Relaxed point defects in MnGa4Al (I4/mcm)

Each is one defect in a periodic cell, named by the atoms that it adds and removes. Nearby atoms may have rearranged, and its site needn't be the most stable one. Unless it was free, the lattice is the bulk crystal's, which may come from another functional.

One Mn vacancy (Al16Ga64Mn15, net moment 3.3 μB), relaxed in r2SCAN:
95
Lattice="0 12.7067 0 -6.3534 -6.3534 -9.8567 -25.4135 0 -19.7133" pbc="T T T"
Ga -30.763 -2.174 -28.184
Ga -30.798 4.158 -28.185
Mn -28.623 -3.21 -27.106
Mn -28.623 3.21 -27.106
Ga -27.587 -5.35 -26.027
Ga -27.595 1.005 -26.043
Al -28.576 -3.166 -24.638
Al -25.413 0 -24.625
Al -28.58 3.163 -24.638
Al -25.413 6.353 -24.64
Ga -24.404 -4.191 -23.247
Ga -26.414 -2.172 -23.239
Ga -27.586 1 -23.239
Ga -24.413 2.172 -23.239
Ga -26.423 4.191 -23.247
Ga -27.588 7.349 -23.24
Mn -25.413 6.353 -22.177
Mn -25.413 0 -22.131
Ga -24.422 -2.161 -21.101
Ga -21.235 -0.995 -21.115
Ga -23.253 0.992 -21.101
Ga -24.418 4.179 -21.115
Ga -21.232 5.353 -21.115
Ga -23.251 7.363 -21.108
Al -22.223 -3.187 -19.717
Al -22.226 3.19 -19.717
Ga -18.05 -2.165 -18.31
Ga -21.234 -1.004 -18.328
Ga -23.218 0.969 -18.329
Ga -20.07 2.165 -18.31
Ga -18.055 4.172 -18.312
Ga -21.242 5.349 -18.312
Ga -23.248 7.364 -18.31
Ga -20.065 8.535 -18.312
Mn -19.06 0 -17.249
Mn -19.06 6.353 -17.249
Ga -14.872 -5.343 -16.188
Ga -16.886 -1.004 -16.17
Ga -14.902 0.969 -16.17
Ga -18.05 2.165 -16.188
Ga -20.065 4.172 -16.186
Ga -16.879 5.349 -16.186
Ga -18.055 8.535 -16.186
Ga -20.07 10.542 -16.188
Al -15.894 3.19 -14.782
Al -12.707 6.353 -14.784
Al -15.897 9.519 -14.782
Ga -11.712 -4.179 -13.384
Ga -13.698 -2.161 -13.397
Ga -14.868 0.992 -13.397
Ga -11.715 2.161 -13.397
Ga -13.702 4.179 -13.384
Ga -16.888 5.353 -13.383
Ga -14.869 7.363 -13.39
Ga -16.886 11.712 -13.384
Mn -12.707 0 -12.367
Mn -15.883 3.177 -12.321
Mn -12.707 6.353 -12.321
Mn -15.884 9.531 -12.321
Ga -11.707 -2.172 -11.259
Ga -8.516 -1.009 -11.251
Ga -10.534 1 -11.259
Ga -13.707 2.172 -11.259
Ga -11.698 4.191 -11.251
Ga -10.532 7.349 -11.258
Ga -13.716 8.516 -11.251
Ga -8.514 5.362 -11.244
Al -9.544 -3.166 -9.86
Al -12.707 0 -9.873
Al -9.541 3.163 -9.86
Al -12.707 6.353 -9.858
Al -6.353 6.353 -9.701
Ga -8.519 -1.01 -8.454
Ga -10.525 1.005 -8.456
Ga -7.357 2.174 -8.471
Ga -8.549 5.385 -8.472
Ga -10.533 7.357 -8.471
Ga -7.322 8.549 -8.472
Mn -6.353 0 -7.392
Mn -9.497 3.21 -7.392
Mn -9.497 9.497 -7.392
Ga -4.188 -1.01 -6.331
Ga -5.35 2.174 -6.314
Ga -7.322 4.158 -6.313
Ga -4.158 5.385 -6.313
Ga -5.385 8.549 -6.313
Ga -7.357 10.533 -6.314
Al -6.353 6.353 -5.084
Ga -4.193 5.362 -3.541
Ga -4.191 11.698 -3.534
Mn -3.177 3.176 -2.464
Mn -3.176 9.529 -2.464
Ga -0.992 2.161 -1.388
Ga -0.995 8.528 -1.401
Al 0 6.353 -0.001

One Ga vacancy (Al16Ga63Mn16), relaxed in r2SCAN:
95
Lattice="0 12.7067 0 -6.3534 -6.3534 -9.8567 -25.4135 0 -19.7133" pbc="T T T"
Ga -30.77 4.173 -28.136
Mn -28.591 3.154 -27.103
Ga -27.569 -5.389 -26.05
Ga -27.403 1.187 -26.05
Al -25.414 -0.036 -24.634
Ga -24.465 -4.122 -23.352
Ga -26.355 -2.253 -23.321
Ga -27.568 7.396 -23.282
Ga -27.598 0.993 -23.22
Ga -24.283 2.028 -23.188
Ga -26.562 4.307 -23.188
Mn -22.245 -3.169 -22.175
Mn -25.393 -0.02 -22.175
Mn -22.24 3.172 -22.163
Mn -25.418 6.35 -22.163
Ga -24.482 4.108 -21.196
Ga -21.095 5.2 -21.163
Ga -23.39 7.496 -21.163
Ga -24.397 -2.174 -21.091
Ga -21.294 -0.948 -20.998
Ga -23.161 0.941 -21.031
Al -25.378 -0.001 -19.717
Al -22.307 3.196 -19.683
Al -19.083 6.34 -19.709
Al -22.25 9.508 -19.709
Ga -21.321 5.403 -18.396
Ga -23.188 7.269 -18.395
Ga -20.007 8.583 -18.419
Ga -18.059 -2.176 -18.338
Ga -20.026 2.155 -18.302
Ga -18.064 4.174 -18.28
Ga -21.085 -1.162 -18.239
Ga -23.408 1.182 -18.244
Mn -15.909 -3.151 -17.247
Mn -19.034 -0.026 -17.247
Mn -22.135 3.074 -17.248
Mn -19.083 6.352 -17.246
Ga -17.899 2.026 -16.254
Ga -20.242 4.346 -16.251
Ga -14.918 -5.332 -16.193
Ga -16.884 -1 -16.157
Ga -16.88 5.357 -16.215
Ga -14.937 0.947 -16.074
Ga -18.123 8.583 -16.057
Ga -20.008 10.467 -16.057
Al -15.863 3.19 -14.786
Al -15.888 9.536 -14.781
Al -19.054 12.702 -14.781
Ga -11.783 -4.118 -13.464
Ga -13.652 -2.228 -13.496
Ga -16.887 5.337 -13.404
Ga -14.841 7.375 -13.425
Ga -14.886 0.998 -13.34
Ga -11.552 2.033 -13.331
Ga -13.851 4.331 -13.331
Ga -16.884 11.706 -13.345
Mn -9.551 -3.156 -12.319
Mn -12.699 -0.008 -12.319
Mn -12.704 6.357 -12.331
Ga -13.703 2.181 -11.297
Ga -11.71 4.173 -11.291
Ga -8.381 5.222 -11.306
Ga -10.661 7.502 -11.306
Ga -11.704 -2.16 -11.234
Ga -8.59 -0.924 -11.174
Ga -13.752 8.506 -11.213
Ga -10.478 0.943 -11.141
Al -9.531 -3.141 -9.86
Al -9.537 3.182 -9.857
Al -12.702 6.346 -9.857
Al -6.334 -0.071 -9.826
Ga -8.583 5.416 -8.579
Ga -10.468 7.301 -8.579
Ga -8.348 -1.171 -8.387
Ga -10.693 1.152 -8.383
Ga -7.375 2.21 -8.446
Ga -7.544 8.34 -8.443
Ga -4.766 -1.589 -7.394
Mn -6.456 0.102 -7.391
Mn -6.352 6.376 -7.391
Mn -9.507 9.531 -7.391
Ga -5.184 1.995 -6.395
Ga -7.504 4.338 -6.398
Ga -4.173 5.358 -6.359
Ga -5.403 8.614 -6.241
Ga -7.269 10.481 -6.241
Al -3.195 -3.107 -4.956
Al -6.283 -0.019 -4.956
Al -3.213 3.177 -4.921
Al -6.34 6.374 -4.929
Ga -4.193 5.351 -3.547
Ga -4.108 11.775 -3.435
Mn -3.172 9.533 -2.475
Ga -0.99 2.187 -1.413
Ga -1.024 8.485 -1.357

One Al vacancy (Al15Ga64Mn16, net moment 0.4 μB), relaxed in r2SCAN:
95
Lattice="0 12.7067 0 -6.3534 -6.3534 -9.8567 -25.4135 0 -19.7133" pbc="T T T"
Ga -30.016 -5.041 -28.208
Ga -30.617 -2.008 -28.164
Ga -30.455 4.602 -28.208
Mn -28.65 -3.216 -27.121
Mn -28.63 3.236 -27.121
Ga -27.635 -5.385 -26.081
Ga -27.587 1.034 -26.137
Al -28.593 3.2 -24.653
Al -25.413 0 -24.591
Ga -26.308 -2.285 -23.467
Ga -27.698 0.895 -23.467
Ga -24.519 2.285 -23.467
Ga -27.591 7.347 -23.32
Ga -24.441 -4.142 -23.222
Ga -26.386 4.142 -23.222
Mn -22.344 -3.051 -22.178
Mn -22.363 3.07 -22.178
Mn -25.413 6.353 -22.189
Ga -24.145 -1.636 -21.1
Ga -21.05 -1.165 -21.091
Ga -23.777 1.268 -21.1
Ga -24.249 4.363 -21.091
Ga -21.32 5.405 -21.089
Ga -23.264 7.391 -21.147
Al -22.167 3.144 -19.723
Al -25.413 6.353 -19.716
Al -19.06 6.353 -19.692
Al -22.269 9.461 -19.723
Ga -18.027 -2.14 -18.297
Ga -21.068 -1.15 -18.308
Ga -20.093 2.14 -18.297
Ga -18.084 4.126 -18.331
Ga -21.287 5.377 -18.331
Ga -23.273 7.386 -18.297
Ga -20.037 8.581 -18.331
Mn -19.06 0 -17.251
Mn -19.06 6.353 -17.258
Ga -20.094 4.179 -16.28
Ga -16.886 5.32 -16.28
Ga -18.026 8.527 -16.28
Ga -16.839 -0.968 -16.224
Ga -14.905 -5.393 -16.121
Ga -18.1 2.198 -16.121
Ga -20.02 10.509 -16.121
Ga -14.926 0.927 -16.002
Al -15.86 -3.174 -14.797
Al -19.06 0 -14.795
Al -15.881 3.153 -14.797
Al -12.707 0 -14.669
Ga -16.775 5.459 -13.61
Ga -11.713 -4.176 -13.463
Ga -13.701 4.176 -13.463
Ga -16.883 11.713 -13.463
Ga -14.918 7.326 -13.366
Ga -13.775 -2.18 -13.28
Ga -14.887 1.069 -13.28
Ga -11.638 2.18 -13.28
Mn -12.707 0 -12.252
Mn -12.707 6.353 -12.332
Ga -8.503 -1.037 -11.29
Ga -11.669 4.204 -11.29
Ga -13.744 8.503 -11.29
Ga -11.758 -2.26 -11.233
Ga -10.447 0.949 -11.233
Ga -13.656 2.26 -11.233
Ga -10.716 7.518 -11.234
Al -9.498 -3.107 -9.866
Al -9.599 3.209 -9.866
Al -12.707 6.353 -9.859
Mn -6.353 6.353 -9.838
Ga -10.479 0.977 -8.474
Ga -7.503 2.008 -8.451
Ga -8.104 5.041 -8.495
Ga -10.699 7.503 -8.451
Ga -7.665 8.104 -8.495
Ga -8.494 -1.033 -8.44
Mn -6.353 0 -7.395
Mn -9.47 3.216 -7.407
Mn -9.49 9.47 -7.407
Mn -6.353 6.353 -7.23
Ga -5.385 2.221 -6.367
Ga -7.321 10.485 -6.367
Ga -4.155 -0.96 -6.265
Ga -7.28 4.134 -6.145
Ga -4.134 5.426 -6.145
Ga -5.426 8.573 -6.145
Al -6.353 0 -4.939
Al -3.2 9.527 -4.94
Ga -4.142 11.734 -3.509
Ga -4.173 5.285 -3.423
Mn -3.07 3.051 -2.465
Mn -3.051 9.637 -2.465
Ga -1.268 1.636 -1.387
Ga -1.165 8.344 -1.378
Ga -1.636 11.439 -1.387
